Relaxed crystal structures

Ag2HgSiO4 (Fmm2), relaxed in r2SCAN+rVV10:
{"group": "Fmm2", "cell": {"a": 6.46, "b": 6.674, "c": 10.473}, "sites": [["Ag", "8b", 0.25, 0.25, 0], ["Hg", "4a", 0, 0, 0.2134], ["Si", "4a", 0, 0, 0.7641], ["O", "8c", 0, 0.1918, 0.665], ["O", "8d", 0.2079, 0, 0.8512]]}

Li2BeSiS4 (Pc), relaxed in r2SCAN+rVV10:
{"group": "Pn", "cell": {"a": 7.688, "b": 6.171, "c": 5.968, "beta": 89.91}, "sites": [["Li", "2a", 0.623, 0.836, 0.992], ["Li", "2a", 0.8808, 0.328, 0.9921], ["Si", "2a", 0.1272, 0.8188, -0.0014], ["Be", "2a", 0.3755, 0.3174, -0.0015], ["S", "2a", 0.1075, 0.7985, 0.3554], ["S", "2a", 0.3967, 0.3083, 0.3538], ["S", "2a", 0.65, 0.8509, 0.3959], ["S", "2a", 0.8536, 0.3536, 0.3937]]}
